Relaxed structures: MnF6

In MnF6, every Mn atom was replaced by Tc or Re. Each began in the structure of MnF6, and the atoms and the lattice relaxed within its symmetry.

MnF6 (R-3), spin-polarized, unstable to distortion according to a learned potential, relaxed in r2SCAN+D3(BJ):
{"group": "R-3", "cell": {"a": 4.718, "c": 13.022}, "sites": [["F", "18f", 0.0054, 0.7036, 0.0763], ["Mn", "3a", 0, 0, 0]]}

MnF6 (R-3), spin-polarized, unstable to distortion according to a learned potential, relaxed in rVV10:
{"group": "R-3", "cell": {"a": 4.734, "c": 12.938}, "sites": [["F", "18f", 0.0051, 0.3058, 0.0782], ["Mn", "3a", 0, 0, 0]]}

TcF6 (R-3), relaxed in r2SCAN+D3(BJ):
{"group": "R-3", "cell": {"a": 4.91, "c": 13.521}, "sites": [["F", "18f", 0.0018, 0.3049, 0.0776], ["Tc", "3a", 0, 0, 0]]}

TcF6 (R-3), relaxed in rVV10:
{"group": "R-3", "cell": {"a": 4.93, "c": 13.527}, "sites": [["F", "18f", 0.0021, 0.3087, 0.0789], ["Tc", "3a", 0, 0, 0]]}

ReF6 (R-3), spin-polarized, relaxed in r2SCAN+D3(BJ):
{"group": "R-3", "cell": {"a": 4.938, "c": 13.768}, "sites": [["F", "18f", 0.0014, 0.303, 0.0778], ["Re", "3a", 0, 0, 0]]}

ReF6 (R-3), spin-polarized, relaxed in rVV10:
{"group": "R-3", "cell": {"a": 4.973, "c": 13.633}, "sites": [["F", "18f", 0.0019, 0.6937, 0.0787], ["Re", "3a", 0, 0, 0]]}

ReF6 (R-3), held on the lattice of MnF6, spin-polarized, relaxed in r2SCAN+D3(BJ):
{"group": "R-3", "cell": {"a": 4.719, "c": 13.045}, "sites": [["F", "18f", 0.0019, 0.3171, 0.0817], ["Re", "3a", 0, 0, 0]]}

ReF6 (R-3), held on the lattice of MnF6, spin-polarized, relaxed in rVV10:
{"group": "R-3", "cell": {"a": 4.734, "c": 12.934}, "sites": [["F", "18f", 0.0019, 0.323, 0.0825], ["Re", "3a", 0, 0, 0]]}
